Relaxed structures from a DFT study of an adlayer of cod on Pt(111)

They can include metastable forms and reference structures, such as a clean host or a free molecule. Learned potentials proposed many of the starting structures, and made any amorphous part.

A slab (C32H48Pt100), relaxed in rev-vdW-DF2 with the first 50 atoms held:
180
Lattice="13.9799 0 0 -6.99 12.107 0 0 0 27.5" pbc="T T F"
Pt 0 0 6
Pt 2.796 0 6
Pt 5.592 0 6
Pt 8.388 0 6
Pt 11.184 0 6
Pt -1.398 2.421 6
Pt 1.398 2.421 6
Pt 4.194 2.421 6
Pt 6.99 2.421 6
Pt 9.786 2.421 6
Pt -2.796 4.843 6
Pt 0 4.843 6
Pt 2.796 4.843 6
Pt 5.592 4.843 6
Pt 8.388 4.843 6
Pt -4.194 7.264 6
Pt -1.398 7.264 6
Pt 1.398 7.264 6
Pt 4.194 7.264 6
Pt 6.99 7.264 6
Pt -5.592 9.686 6
Pt -2.796 9.686 6
Pt 0 9.686 6
Pt 2.796 9.686 6
Pt 5.592 9.686 6
Pt 0 1.614 8.283
Pt 2.796 1.614 8.283
Pt 5.592 1.614 8.283
Pt 8.388 1.614 8.283
Pt 11.184 1.614 8.283
Pt -1.398 4.036 8.283
Pt 1.398 4.036 8.283
Pt 4.194 4.036 8.283
Pt 6.99 4.036 8.283
Pt 9.786 4.036 8.283
Pt -2.796 6.457 8.283
Pt 0 6.457 8.283
Pt 2.796 6.457 8.283
Pt 5.592 6.457 8.283
Pt 8.388 6.457 8.283
Pt -4.194 8.878 8.283
Pt -1.398 8.878 8.283
Pt 1.398 8.878 8.283
Pt 4.194 8.878 8.283
Pt 6.99 8.878 8.283
Pt -5.592 11.3 8.283
Pt -2.796 11.3 8.283
Pt 0 11.3 8.283
Pt 2.796 11.3 8.283
Pt 5.592 11.3 8.283
Pt 4.186 0.796 10.52
Pt 2.798 3.223 10.542
Pt 8.391 3.224 10.549
Pt 11.191 3.231 10.508
Pt 0.019 3.254 10.538
Pt 4.174 5.619 10.539
Pt 2.802 8.107 10.543
Pt 5.602 8.084 10.536
Pt 8.395 8.063 10.536
Pt 1.361 0.764 10.551
Pt 7.022 0.827 10.563
Pt 9.82 0.771 10.564
Pt 12.585 0.782 10.553
Pt 5.613 3.201 10.563
Pt -1.361 5.648 10.562
Pt 6.991 5.634 10.552
Pt 9.767 5.632 10.568
Pt 1.412 5.66 10.553
Pt -2.788 8.071 10.557
Pt 0.002 8.107 10.558
Pt -4.171 10.463 10.57
Pt -1.38 10.497 10.558
Pt 1.402 10.477 10.639
Pt 4.2 10.497 10.603
Pt 6.974 10.479 10.613
Pt -1.37 2.458 12.746
Pt 4.195 7.205 12.748
Pt 5.607 0.038 12.792
Pt 8.401 0.008 12.846
Pt 1.4 2.358 12.784
Pt 4.187 2.4 12.815
Pt 9.824 2.419 12.781
Pt -2.774 4.846 12.812
Pt 5.566 4.828 12.804
Pt -1.389 7.238 12.81
Pt 7.012 7.224 12.815
Pt 9.798 7.24 12.835
Pt 1.408 7.297 12.78
Pt 8.405 9.642 12.846
Pt -4.203 12.085 12.81
Pt 11.213 0.042 13.012
Pt 7.022 2.44 13.004
Pt 0.054 4.847 12.992
Pt 2.777 4.81 12.978
Pt 8.388 4.804 12.986
Pt 5.6 9.617 13.004
Pt -2.778 9.697 12.977
Pt -0.035 9.697 13.037
Pt 2.852 9.712 13.007
Pt 6.96 12.054 13.004
C 13.313 0.019 15.03
C 11.864 0.416 14.998
H 11.827 1.521 14.999
C 7.397 2.934 15.028
C 8.03 4.3 15.013
C 2.173 4.689 15.001
C 0.683 4.895 15.017
H 5.005 8.115 14.976
C 4.965 9.22 14.985
C 3.515 9.615 15.025
C -2.226 9.741 15.012
C -0.722 9.75 15.045
H -0.043 0.896 15.279
H 8.13 2.159 15.316
H 2.422 3.646 15.257
H 7.292 5.068 15.296
H 0.434 5.928 15.308
H 2.908 8.729 15.28
H -2.612 8.763 15.34
H -2.677 11.851 15.3
H 10.118 3.825 15.387
H 2.898 6.688 15.416
H -0.334 10.735 15.36
H 0.135 2.87 15.526
H 5.392 3.572 15.541
H 7.771 10.626 15.454
H 2.063 11.109 15.48
H 5.632 1.819 15.583
H -1.213 4.024 15.564
H -0.605 7.675 15.608
H 0.958 8.506 15.623
H 4.069 5.404 15.745
H 9.665 5.502 15.74
H -4.006 10.747 15.692
C 6.107 2.783 15.832
C -0.147 3.897 15.818
C 9.319 4.457 15.817
C 3.002 5.67 15.828
C -2.914 10.876 15.766
C -0.107 8.626 15.872
C 3.038 10.78 15.881
C 6.804 10.952 15.869
C 5.92 9.708 16.074
C 3.923 12.025 16.087
H 10.226 0.751 16.312
H 6.608 8.873 16.287
H 2.814 10.37 16.888
H 7.044 11.354 16.876
H 5.314 9.838 16.99
H 4.532 11.889 17
C 9.13 4.068 17.309
C 2.577 5.698 17.321
C -2.49 10.931 17.26
H -1.454 11.304 17.318
C 6.338 2.822 17.369
H 9.045 2.97 17.377
C 0.005 4.057 17.356
H 1.611 6.223 17.398
C -0.227 8.873 17.403
H 7.118 2.082 17.621
H -0.182 5.114 17.615
H 0.144 9.891 17.617
H 5.41 2.467 17.848
H -0.804 3.475 17.829
H -3.126 11.673 17.77
C 1.33 3.598 17.9
C 6.695 4.178 17.915
C 2.458 4.323 17.908
H 10.044 4.353 17.857
C 7.922 4.718 17.914
H 3.315 6.3 17.878
H 0.464 8.18 17.91
C -2.598 9.59 17.924
C -1.612 8.682 17.96
H 1.367 2.575 18.29
H 3.373 3.867 18.3
H 5.867 4.773 18.317
H 8.051 5.732 18.309
H -3.577 9.317 18.333
H -1.824 7.703 18.404

A slab (C32H48Pt100), relaxed in rev-vdW-DF2 with the first 50 atoms held:
180
Lattice="13.9799 0 0 -6.99 12.107 0 0 0 27.5" pbc="T T F"
Pt 0 0 6
Pt 2.796 0 6
Pt 5.592 0 6
Pt 8.388 0 6
Pt 11.184 0 6
Pt -1.398 2.421 6
Pt 1.398 2.421 6
Pt 4.194 2.421 6
Pt 6.99 2.421 6
Pt 9.786 2.421 6
Pt -2.796 4.843 6
Pt 0 4.843 6
Pt 2.796 4.843 6
Pt 5.592 4.843 6
Pt 8.388 4.843 6
Pt -4.194 7.264 6
Pt -1.398 7.264 6
Pt 1.398 7.264 6
Pt 4.194 7.264 6
Pt 6.99 7.264 6
Pt -5.592 9.686 6
Pt -2.796 9.686 6
Pt 0 9.686 6
Pt 2.796 9.686 6
Pt 5.592 9.686 6
Pt 0 1.614 8.283
Pt 2.796 1.614 8.283
Pt 5.592 1.614 8.283
Pt 8.388 1.614 8.283
Pt 11.184 1.614 8.283
Pt -1.398 4.036 8.283
Pt 1.398 4.036 8.283
Pt 4.194 4.036 8.283
Pt 6.99 4.036 8.283
Pt 9.786 4.036 8.283
Pt -2.796 6.457 8.283
Pt 0 6.457 8.283
Pt 2.796 6.457 8.283
Pt 5.592 6.457 8.283
Pt 8.388 6.457 8.283
Pt -4.194 8.878 8.283
Pt -1.398 8.878 8.283
Pt 1.398 8.878 8.283
Pt 4.194 8.878 8.283
Pt 6.99 8.878 8.283
Pt -5.592 11.3 8.283
Pt -2.796 11.3 8.283
Pt 0 11.3 8.283
Pt 2.796 11.3 8.283
Pt 5.592 11.3 8.283
Pt 4.171 0.804 10.541
Pt 6.979 0.844 10.534
Pt 9.823 0.779 10.532
Pt 2.788 3.238 10.522
Pt 8.383 3.217 10.525
Pt 5.582 3.251 10.55
Pt 1.396 5.641 10.531
Pt 6.988 5.639 10.534
Pt -0.003 8.049 10.544
Pt 8.425 8.058 10.511
Pt -1.402 10.487 10.546
Pt 1.423 10.473 10.528
Pt 1.407 0.784 10.569
Pt 12.574 0.826 10.621
Pt -0.012 3.234 10.605
Pt 11.207 3.236 10.555
Pt -1.394 5.643 10.601
Pt 9.841 5.646 10.55
Pt 4.231 5.69 10.614
Pt -2.748 8.085 10.638
Pt 2.848 8.093 10.584
Pt 5.61 8.088 10.563
Pt -4.177 10.483 10.552
Pt 4.227 10.489 10.601
Pt 6.973 10.486 10.566
Pt 8.345 0.031 12.748
Pt 9.769 2.384 12.743
Pt 0.008 0.007 12.831
Pt 5.611 0.015 12.782
Pt 1.418 2.418 12.836
Pt 4.176 2.416 12.79
Pt 2.833 4.863 12.798
Pt 8.437 4.862 12.76
Pt 7.058 7.233 12.775
Pt -4.157 7.266 12.844
Pt 1.459 7.302 12.757
Pt -5.574 9.669 12.792
Pt -0.004 9.684 12.786
Pt -1.39 2.458 13.01
Pt 6.974 2.454 12.962
Pt 5.616 4.817 12.993
Pt 11.179 4.804 13.002
Pt 0.062 4.859 12.986
Pt -1.367 7.209 13.013
Pt 4.243 7.318 13.022
Pt -2.79 9.711 13.025
Pt 2.779 9.719 12.984
Pt 5.653 9.657 13.03
Pt -4.175 12.087 12.973
Pt 4.191 12.051 13.003
C 12.19 2.987 15.03
C 6.946 3.134 14.971
H 10.167 3.579 14.995
C 11.153 4.077 14.989
C 5.945 4.255 15.022
C 0.104 5.571 14.975
H 1.094 6.06 14.965
C -0.928 6.664 15.024
C 4.621 7.844 15.043
H 6.647 8.465 15.047
C 5.65 8.94 15.025
C -3.095 10.314 15.038
C 2.711 10.448 14.965
H 1.725 10.949 14.954
C 3.751 11.536 15.024
C -3.786 11.651 15.001
H 7.963 3.559 15.056
H 3.914 0.344 15.266
H 10.244 0.386 15.271
H 11.703 2.034 15.293
H 4.081 3.174 15.28
H 5.105 6.891 15.314
H -0.425 7.615 15.276
H 6.433 5.181 15.375
H -3.78 9.518 15.384
H -5.851 11.13 15.376
H 7.331 1.075 15.506
H 0.217 2.429 15.464
H -2.926 7.234 15.504
H 2.641 7.247 15.535
H -1.16 11.151 15.517
H 5.786 12.036 15.461
H 3.98 4.903 15.577
H -1.212 9.387 15.567
C 4.622 4.022 15.743
H 1.556 0.704 15.75
C -1.784 10.292 15.822
C -5.068 11.773 15.816
C 6.813 1.954 15.927
C -0.532 3.127 15.873
C -2.173 6.524 15.887
C 3.366 7.995 15.892
C 5 11.388 15.884
H 5.761 1.655 16.041
C 2.638 9.353 16.032
C 0.138 4.5 16.066
C -2.853 5.152 16.077
C 5.598 9.994 16.134
H 1.567 9.118 16.154
H 1.202 4.297 16.276
H 10.065 5.362 16.287
H 6.632 10.158 16.474
H -0.772 2.734 16.883
H -1.909 6.899 16.898
H 3.636 7.664 16.917
H 4.767 11.822 16.879
H -2.456 4.678 16.995
H -0.261 4.972 16.983
H 5.084 9.531 16.994
H 2.945 9.828 16.984
H 8.579 2.21 17.136
C 7.486 2.275 17.286
C 4.751 3.752 17.282
C -4.87 11.377 17.303
H -4.726 10.285 17.361
C -1.994 10.308 17.362
H 4.672 2.669 17.459
H -2.71 9.507 17.619
H 3.881 4.209 17.78
H -1.035 10.028 17.829
H -5.801 11.607 17.849
C 7.189 3.616 17.912
C 6.016 4.265 17.909
C -2.448 11.626 17.929
C -3.707 12.087 17.928
H 7.244 1.462 17.999
H 3.087 0.973 18.349
H 5.323 0.155 18.359
H 8.036 4.1 18.411
H 5.975 5.252 18.383

A slab (C32H48Pt100), relaxed in rev-vdW-DF2 with the first 50 atoms held:
180
Lattice="13.9799 0 0 -6.99 12.107 0 0 0 27.5" pbc="T T F"
Pt 0 0 6
Pt 2.796 0 6
Pt 5.592 0 6
Pt 8.388 0 6
Pt 11.184 0 6
Pt -1.398 2.421 6
Pt 1.398 2.421 6
Pt 4.194 2.421 6
Pt 6.99 2.421 6
Pt 9.786 2.421 6
Pt -2.796 4.843 6
Pt 0 4.843 6
Pt 2.796 4.843 6
Pt 5.592 4.843 6
Pt 8.388 4.843 6
Pt -4.194 7.264 6
Pt -1.398 7.264 6
Pt 1.398 7.264 6
Pt 4.194 7.264 6
Pt 6.99 7.264 6
Pt -5.592 9.686 6
Pt -2.796 9.686 6
Pt 0 9.686 6
Pt 2.796 9.686 6
Pt 5.592 9.686 6
Pt 0 1.614 8.283
Pt 2.796 1.614 8.283
Pt 5.592 1.614 8.283
Pt 8.388 1.614 8.283
Pt 11.184 1.614 8.283
Pt -1.398 4.036 8.283
Pt 1.398 4.036 8.283
Pt 4.194 4.036 8.283
Pt 6.99 4.036 8.283
Pt 9.786 4.036 8.283
Pt -2.796 6.457 8.283
Pt 0 6.457 8.283
Pt 2.796 6.457 8.283
Pt 5.592 6.457 8.283
Pt 8.388 6.457 8.283
Pt -4.194 8.878 8.283
Pt -1.398 8.878 8.283
Pt 1.398 8.878 8.283
Pt 4.194 8.878 8.283
Pt 6.99 8.878 8.283
Pt -5.592 11.3 8.283
Pt -2.796 11.3 8.283
Pt 0 11.3 8.283
Pt 2.796 11.3 8.283
Pt 5.592 11.3 8.283
Pt 4.182 0.793 10.524
Pt 2.794 3.222 10.545
Pt 8.385 3.226 10.544
Pt 11.195 3.231 10.504
Pt 0.024 3.257 10.537
Pt 4.172 5.618 10.538
Pt 6.991 5.63 10.547
Pt 5.601 8.081 10.526
Pt 8.398 8.071 10.534
Pt 1.36 0.762 10.563
Pt 7.019 0.825 10.565
Pt 9.812 0.774 10.551
Pt 12.594 0.779 10.555
Pt 5.606 3.198 10.562
Pt -1.359 5.65 10.563
Pt 9.767 5.633 10.566
Pt 1.413 5.668 10.556
Pt -2.785 8.072 10.556
Pt 0.004 8.109 10.561
Pt 2.8 8.112 10.551
Pt -4.165 10.467 10.571
Pt -1.373 10.496 10.561
Pt 4.186 10.492 10.595
Pt 6.977 10.488 10.614
Pt 1.406 10.472 10.657
Pt -1.362 2.462 12.74
Pt 4.188 7.209 12.742
Pt 5.602 0.039 12.797
Pt 8.396 0.013 12.848
Pt 1.395 2.353 12.794
Pt 4.181 2.4 12.817
Pt 9.82 2.425 12.763
Pt -2.773 4.85 12.809
Pt 5.565 4.831 12.802
Pt -4.178 7.242 12.83
Pt -1.383 7.243 12.81
Pt 7.016 7.225 12.796
Pt 1.41 7.311 12.79
Pt 8.407 9.646 12.845
Pt -4.208 12.083 12.824
Pt 11.218 0.037 12.944
Pt 5.597 9.63 12.939
Pt 7.016 2.445 12.999
Pt 2.777 4.812 12.976
Pt 8.389 4.806 12.984
Pt 0.056 4.851 12.993
Pt -2.772 9.696 12.975
Pt -0.026 9.708 13.058
Pt 2.85 9.73 13.101
Pt 6.964 12.042 13.095
C 11.74 0.464 14.939
H 11.692 1.57 14.925
H 5.141 8.076 14.905
C 5.09 9.183 14.929
C 7.388 2.938 15.024
C 8.037 4.297 15.011
C 2.178 4.696 15
C 0.688 4.903 15.017
C -2.233 9.717 15.014
C 13.184 0.076 15.087
C 3.645 9.567 15.085
C -0.729 9.767 15.06
H -0.207 0.973 15.341
H 8.112 2.156 15.313
H 2.427 3.654 15.259
H 7.312 5.073 15.303
H 0.44 5.938 15.305
H -2.592 8.723 15.325
H 3.068 8.663 15.346
H -2.764 11.807 15.32
H 10.123 3.794 15.365
H 2.904 6.696 15.399
H -0.367 10.764 15.371
H 9.723 0.523 15.528
H 0.15 2.881 15.537
H 7.108 9.111 15.52
H 5.608 1.845 15.573
H 5.395 3.602 15.55
H -1.205 4.028 15.569
H -0.545 7.695 15.617
H 4.074 5.414 15.74
H 9.692 5.471 15.743
H 0.987 8.584 15.654
H -4.056 10.649 15.681
C 6.099 2.799 15.831
C -0.138 3.907 15.824
C 9.334 4.43 15.808
C 3.007 5.681 15.82
C -2.969 10.819 15.772
C 10.635 0.013 15.883
C -0.085 8.662 15.892
C 6.198 9.626 15.874
C 3.301 10.636 16.106
C 6.543 11.109 16.101
H 2.217 10.581 16.303
H -6.353 11.168 16.293
H 10.856 0.461 16.875
H 5.972 9.175 16.864
H 3.785 10.296 17.044
H 6.061 11.446 17.041
H 9.051 2.925 17.35
C 9.152 4.022 17.296
C 2.582 5.723 17.313
C -2.565 10.872 17.271
H -1.543 11.28 17.345
C 6.339 2.818 17.366
C 0.013 4.076 17.361
H 1.615 6.248 17.384
C -0.234 8.895 17.422
H 7.108 2.062 17.605
H -0.177 5.135 17.614
H 0.095 9.924 17.649
H 5.408 2.475 17.848
H -0.793 3.494 17.838
H 10.074 4.286 17.84
H -3.231 11.588 17.782
C 1.34 3.625 17.908
C 6.723 4.162 17.924
C 2.466 4.353 17.911
C 7.958 4.683 17.919
H 3.318 6.332 17.864
H 0.477 8.225 17.933
C -2.635 9.522 17.92
C -1.618 8.649 17.96
H 1.38 2.605 18.305
H 3.383 3.903 18.307
H 5.908 4.766 18.34
H 8.106 5.69 18.324
H -3.609 9.211 18.314
H -1.8 7.658 18.39

A slab (C40H60Pt100), relaxed in rev-vdW-DF2 with the first 50 atoms held:
200
Lattice="13.9799 0 0 -6.99 12.107 0 0 0 27.5" pbc="T T F"
Pt 0 0 6
Pt 2.796 0 6
Pt 5.592 0 6
Pt 8.388 0 6
Pt 11.184 0 6
Pt -1.398 2.421 6
Pt 1.398 2.421 6
Pt 4.194 2.421 6
Pt 6.99 2.421 6
Pt 9.786 2.421 6
Pt -2.796 4.843 6
Pt 0 4.843 6
Pt 2.796 4.843 6
Pt 5.592 4.843 6
Pt 8.388 4.843 6
Pt -4.194 7.264 6
Pt -1.398 7.264 6
Pt 1.398 7.264 6
Pt 4.194 7.264 6
Pt 6.99 7.264 6
Pt -5.592 9.686 6
Pt -2.796 9.686 6
Pt 0 9.686 6
Pt 2.796 9.686 6
Pt 5.592 9.686 6
Pt 0 1.614 8.283
Pt 2.796 1.614 8.283
Pt 5.592 1.614 8.283
Pt 8.388 1.614 8.283
Pt 11.184 1.614 8.283
Pt -1.398 4.036 8.283
Pt 1.398 4.036 8.283
Pt 4.194 4.036 8.283
Pt 6.99 4.036 8.283
Pt 9.786 4.036 8.283
Pt -2.796 6.457 8.283
Pt 0 6.457 8.283
Pt 2.796 6.457 8.283
Pt 5.592 6.457 8.283
Pt 8.388 6.457 8.283
Pt -4.194 8.878 8.283
Pt -1.398 8.878 8.283
Pt 1.398 8.878 8.283
Pt 4.194 8.878 8.283
Pt 6.99 8.878 8.283
Pt -5.592 11.3 8.283
Pt -2.796 11.3 8.283
Pt 0 11.3 8.283
Pt 2.796 11.3 8.283
Pt 5.592 11.3 8.283
Pt 6.984 0.809 10.512
Pt 9.807 0.82 10.549
Pt 2.79 3.23 10.512
Pt 5.613 3.241 10.549
Pt -1.404 5.652 10.512
Pt 1.419 5.663 10.549
Pt -2.775 8.084 10.549
Pt 8.382 8.073 10.512
Pt 4.188 10.494 10.512
Pt 7.011 10.506 10.549
Pt 1.422 0.778 10.564
Pt 4.172 0.786 10.559
Pt 12.636 0.796 10.605
Pt -0.022 3.207 10.559
Pt 8.442 3.218 10.605
Pt 11.208 3.2 10.564
Pt 4.248 5.639 10.605
Pt 7.014 5.621 10.564
Pt 9.764 5.628 10.559
Pt 2.82 8.043 10.564
Pt 5.57 8.05 10.559
Pt 0.054 8.06 10.605
Pt -4.14 10.482 10.605
Pt -1.374 10.464 10.564
Pt 1.376 10.471 10.559
Pt 5.596 0.018 12.798
Pt 1.402 2.439 12.798
Pt 4.218 2.413 12.787
Pt 7.031 2.377 12.802
Pt 0.024 4.835 12.787
Pt 2.837 4.799 12.802
Pt -2.792 4.861 12.798
Pt -1.357 7.22 12.802
Pt -4.17 7.256 12.787
Pt 6.994 7.282 12.798
Pt -5.551 9.642 12.802
Pt 2.8 9.704 12.798
Pt 5.616 9.678 12.787
Pt 1.422 12.099 12.787
Pt 4.235 12.063 12.802
Pt 2.788 0.004 13.02
Pt 9.841 2.407 13.006
Pt 12.573 2.425 13.021
Pt 5.648 4.829 13.006
Pt 8.38 4.847 13.02
Pt 1.454 7.25 13.006
Pt 4.185 7.268 13.02
Pt -2.74 9.671 13.006
Pt -0.009 9.69 13.02
Pt -6.934 12.093 13.006
C 10.443 2.414 15.031
C 11.946 2.408 15.039
C 6.25 4.837 15.031
C 7.753 4.831 15.039
C 2.056 7.258 15.031
C 3.558 7.251 15.039
C -2.138 9.679 15.031
C -0.636 9.673 15.039
C -6.331 12.102 15.032
C -4.829 12.095 15.039
H 2.602 2.091 15.339
H -1.596 4.512 15.341
H 8.191 6.935 15.339
H 3.998 9.354 15.341
H -0.198 11.777 15.34
H 0.273 0.976 15.355
H 12.31 1.425 15.374
H 10.057 3.394 15.355
H 8.117 3.848 15.374
H 5.864 5.817 15.355
H 3.922 6.267 15.374
H 1.67 8.238 15.355
H -0.272 8.69 15.374
H -2.525 10.659 15.355
H -4.465 11.111 15.374
H 10.236 0.314 15.519
H 8.712 1.217 15.526
H 6.043 2.737 15.52
H 4.519 3.64 15.528
H 1.847 5.158 15.519
H 0.324 6.063 15.527
H -2.346 7.579 15.519
H -3.87 8.482 15.527
H 7.44 10.003 15.521
H 5.916 10.907 15.529
H 3.908 0.996 15.823
C 2.811 1.122 15.829
C 9.778 1.28 15.805
H -0.289 3.418 15.825
C -1.386 3.543 15.83
C 5.585 3.704 15.806
H 9.499 5.841 15.823
C 8.401 5.966 15.829
C 1.39 6.125 15.805
H 5.305 8.259 15.824
C 4.208 8.385 15.83
C -2.804 8.545 15.805
H 1.109 10.683 15.824
C 0.012 10.808 15.83
C 6.983 10.97 15.806
C 2.286 1.194 17.29
H 1.24 1.542 17.266
C 9.848 1.482 17.343
C -1.913 3.613 17.291
C 5.657 3.906 17.344
H 11.02 3.959 17.266
C 7.876 6.037 17.29
C 1.461 6.326 17.344
H 6.829 6.384 17.265
C 3.682 8.455 17.291
C -2.733 8.747 17.344
H 2.636 8.803 17.267
C -0.514 10.878 17.29
H -1.561 11.225 17.265
C 7.055 11.172 17.345
H 13.622 0.058 17.564
H 9.424 2.474 17.563
H 5.232 4.898 17.563
H 1.038 7.319 17.563
H -3.157 9.739 17.563
H 9.168 0.744 17.801
H 2.865 1.963 17.828
H 4.977 3.168 17.803
H -1.336 4.383 17.83
H 0.78 5.59 17.802
H 8.454 6.807 17.828
H -3.414 8.01 17.802
H 4.261 9.224 17.83
H 6.374 10.436 17.804
H 0.063 11.648 17.829
C 11.206 1.347 17.975
C 12.159 2.292 17.994
C 7.015 3.771 17.976
C 7.968 4.716 17.994
C 2.819 6.19 17.976
C 3.773 7.134 17.994
C -1.375 8.613 17.976
C -0.422 9.557 17.994
C -5.567 11.036 17.976
C -4.613 11.979 17.994
H 11.42 0.39 18.463
H -0.873 2.069 18.497
H 7.229 2.814 18.464
H 8.916 4.493 18.496
H 3.032 5.233 18.463
H 4.721 6.91 18.496
H -1.161 7.656 18.464
H 0.526 9.335 18.496
H -5.354 10.079 18.465
H -3.665 11.756 18.496

A slab (C40H60Pt100), relaxed in rev-vdW-DF2 with the first 50 atoms held:
200
Lattice="13.9799 0 0 -6.99 12.107 0 0 0 27.5" pbc="T T F"
Pt 0 0 6
Pt 2.796 0 6
Pt 5.592 0 6
Pt 8.388 0 6
Pt 11.184 0 6
Pt -1.398 2.421 6
Pt 1.398 2.421 6
Pt 4.194 2.421 6
Pt 6.99 2.421 6
Pt 9.786 2.421 6
Pt -2.796 4.843 6
Pt 0 4.843 6
Pt 2.796 4.843 6
Pt 5.592 4.843 6
Pt 8.388 4.843 6
Pt -4.194 7.264 6
Pt -1.398 7.264 6
Pt 1.398 7.264 6
Pt 4.194 7.264 6
Pt 6.99 7.264 6
Pt -5.592 9.686 6
Pt -2.796 9.686 6
Pt 0 9.686 6
Pt 2.796 9.686 6
Pt 5.592 9.686 6
Pt 0 1.614 8.283
Pt 2.796 1.614 8.283
Pt 5.592 1.614 8.283
Pt 8.388 1.614 8.283
Pt 11.184 1.614 8.283
Pt -1.398 4.036 8.283
Pt 1.398 4.036 8.283
Pt 4.194 4.036 8.283
Pt 6.99 4.036 8.283
Pt 9.786 4.036 8.283
Pt -2.796 6.457 8.283
Pt 0 6.457 8.283
Pt 2.796 6.457 8.283
Pt 5.592 6.457 8.283
Pt 8.388 6.457 8.283
Pt -4.194 8.878 8.283
Pt -1.398 8.878 8.283
Pt 1.398 8.878 8.283
Pt 4.194 8.878 8.283
Pt 6.99 8.878 8.283
Pt -5.592 11.3 8.283
Pt -2.796 11.3 8.283
Pt 0 11.3 8.283
Pt 2.796 11.3 8.283
Pt 5.592 11.3 8.283
Pt 4.196 0.791 10.543
Pt 6.987 0.804 10.541
Pt 0.002 3.212 10.543
Pt 2.794 3.225 10.541
Pt -1.4 5.646 10.541
Pt 9.787 5.634 10.543
Pt 5.593 8.055 10.543
Pt 8.385 8.068 10.541
Pt 1.4 10.476 10.543
Pt 4.191 10.489 10.541
Pt 1.39 0.837 10.576
Pt 9.809 0.802 10.556
Pt 12.555 0.794 10.568
Pt 5.615 3.223 10.556
Pt 8.361 3.215 10.568
Pt 11.176 3.259 10.576
Pt 1.421 5.645 10.556
Pt 4.167 5.637 10.568
Pt 6.982 5.68 10.576
Pt -2.773 8.066 10.556
Pt -0.027 8.058 10.568
Pt 2.788 8.101 10.576
Pt -4.221 10.479 10.568
Pt -1.406 10.523 10.576
Pt 7.013 10.488 10.556
Pt 4.181 2.414 12.76
Pt 9.788 2.418 12.825
Pt 12.564 2.408 12.825
Pt -0.013 4.835 12.76
Pt 5.594 4.84 12.825
Pt 8.37 4.83 12.825
Pt 1.4 7.261 12.825
Pt 4.176 7.251 12.825
Pt 9.773 7.256 12.76
Pt -2.794 9.683 12.825
Pt -0.018 9.672 12.825
Pt 5.579 9.678 12.76
Pt -6.988 12.104 12.825
Pt -4.212 12.094 12.825
Pt 1.385 12.099 12.76
Pt 5.575 0.021 12.99
Pt 1.382 2.442 12.99
Pt 7.006 2.374 12.998
Pt 2.813 4.796 12.999
Pt 11.167 4.863 12.99
Pt -1.382 7.217 12.998
Pt 6.973 7.285 12.99
Pt 8.404 9.639 12.999
Pt 2.779 9.706 12.99
Pt 4.21 12.06 12.998
C 5.679 0.707 14.998
C 6.763 1.748 15.017
C 1.485 3.129 14.998
C 2.569 4.17 15.017
C -2.709 5.551 14.999
C -1.625 6.591 15.017
C 7.076 7.972 14.998
C 8.161 9.012 15.017
C 2.882 10.394 14.999
C 3.967 11.434 15.017
H 4.691 1.174 15.164
H 0.496 3.596 15.164
H 10.283 6.018 15.164
H 6.088 8.438 15.164
H 1.894 10.861 15.163
H 7.728 1.283 15.278
H 9.986 1.251 15.334
H 3.533 3.705 15.279
H 5.793 3.672 15.334
H -0.66 6.126 15.278
H 1.598 6.094 15.334
H -4.855 8.547 15.278
H -2.596 8.515 15.334
H 7.19 10.936 15.334
H 4.931 10.969 15.279
H 0.891 1.138 15.54
H 10.678 3.559 15.541
H 6.483 5.98 15.54
H 2.289 8.402 15.541
H -1.904 10.823 15.54
H 2.622 1.435 15.748
H -1.571 3.857 15.749
H 8.214 6.277 15.748
H 4.019 8.7 15.75
H -0.173 11.12 15.748
C 10.727 0.6 15.835
C 6.534 3.02 15.835
C 2.339 5.442 15.835
C -1.855 7.864 15.835
C 7.931 10.285 15.835
H 11.672 1.171 15.857
C 1.624 1.889 15.88
H 7.479 3.591 15.858
C 11.41 4.31 15.88
H 3.284 6.013 15.857
C 7.215 6.731 15.879
H -0.91 8.435 15.857
C 3.021 9.153 15.881
H -5.104 10.856 15.857
C -1.172 11.573 15.879
H 4.997 2.374 17.205
H 0.803 4.795 17.205
H -3.391 7.218 17.205
H 6.394 9.638 17.205
H 2.201 12.061 17.206
C 10.223 0.329 17.273
C 6.029 2.749 17.273
C 1.835 5.171 17.273
C -2.359 7.593 17.273
C 7.426 10.013 17.273
C 1.356 2.162 17.386
C 11.142 4.584 17.387
C 6.948 7.004 17.386
C 2.753 9.427 17.387
C -1.44 11.846 17.386
H 4.599 0.296 17.47
H 0.405 2.718 17.471
H 10.191 5.141 17.471
H 5.996 7.56 17.47
H 1.802 9.985 17.471
H 10.167 1.297 17.799
H 5.973 3.717 17.8
H 1.778 6.139 17.8
H -2.415 8.562 17.799
H 7.37 10.982 17.799
H 1.19 1.187 17.875
H 10.976 3.61 17.875
H 6.782 6.029 17.874
H 2.586 8.453 17.875
H -1.606 10.871 17.874
C 6.881 1.785 18.038
C 2.688 4.208 18.038
C -1.506 6.63 18.038
C 8.279 9.05 18.038
C 4.086 11.472 18.038
C 6.665 0.464 18.088
C 2.471 2.886 18.087
C -1.723 5.308 18.088
C 8.062 7.728 18.087
C 3.868 10.151 18.088
H 7.759 2.194 18.553
H 3.175 2.263 18.649
H 3.565 4.616 18.552
H -0.628 7.038 18.552
H 8.766 7.105 18.65
H -4.824 9.459 18.553
H 4.963 11.881 18.552
H -1.019 4.685 18.651
H 4.572 9.527 18.65
H 0.378 11.948 18.651
